Relaxed structures: P-3m1 Ag2BaS2(0001) on R-3m Sb2Te3(0001)

1 cell of Ag2BaS2(0001) on 1 of Sb2Te3(0001), with [1-210] along [1-210]; the film is strained by −1.6% and −1.6% in the plane and +1.6% along its normal. The learned potential PET-MAD placed the film on the substrate, for up to three pairs of terminations. DFT then relaxed up to 6 Å on each side of the interface, with the rest of the substrate held and the rest of the film rigid, and the same atoms of each slab alone.

The interface (8 Ag, 4 Ba, 8 S, 6 Sb and 9 Te atoms), relaxed in r2SCAN+rVV10:
35
Lattice="4.2821 0 0 -2.141 3.7084 0 0 0 71.68" pbc="T T F"
Te 0.005 0 6.845
Sb 2.145 1.239 8.536
Te 0.002 2.474 10.508
Sb 0 0 12.476
Te 2.141 1.236 14.177
Te 0 2.472 17.206
Sb 0 0 18.907
Te 2.141 1.236 20.881
Sb 0 2.472 22.854
Te 0 0 24.556
Te 2.141 1.236 27.584
Sb 0 2.472 29.286
Te 4.276 0.005 31.27
Sb 2.146 1.231 33.243
Te -0.013 2.48 34.948
Ag -0.05 2.559 37.78
S -0.046 0.081 38.457
Ba 2.095 1.317 40.384
S -0.046 2.554 42.26
Ag -0.045 0.081 43.141
Ag -0.045 2.554 44.932
S -0.045 0.081 45.817
Ba 2.096 1.317 47.696
S -0.045 2.553 49.576
Ag -0.045 0.081 50.462
Ag -0.045 2.554 52.252
S -0.045 0.081 53.138
Ba 2.096 1.317 55.017
S -0.045 2.553 56.897
Ag -0.045 0.081 57.783
Ag -0.045 2.554 59.573
S -0.043 0.083 60.474
Ba 2.097 1.319 62.347
S -0.043 2.554 64.303
Ag -0.042 0.082 64.811

The strained slab of P-3m1 Ag2BaS2(0001) alone (8 Ag, 4 Ba and 8 S atoms), relaxed in r2SCAN+rVV10:
20
Lattice="4.2821 0 0 -2.141 3.7084 0 0 0 40.32" pbc="T T F"
Ag -0.046 2.555 6.706
S -0.046 0.083 7.214
Ba 2.095 1.32 9.17
S -0.046 2.555 11.044
Ag -0.048 0.085 11.944
Ag -0.048 2.557 13.735
S -0.048 0.084 14.62
Ba 2.093 1.321 16.499
S -0.048 2.557 18.379
Ag -0.048 0.085 19.265
Ag -0.048 2.557 21.055
S -0.048 0.084 21.941
Ba 2.093 1.321 23.82
S -0.048 2.557 25.7
Ag -0.048 0.085 26.586
Ag -0.048 2.557 28.376
S -0.046 0.086 29.276
Ba 2.094 1.322 31.15
S -0.046 2.557 33.106
Ag -0.046 0.085 33.614
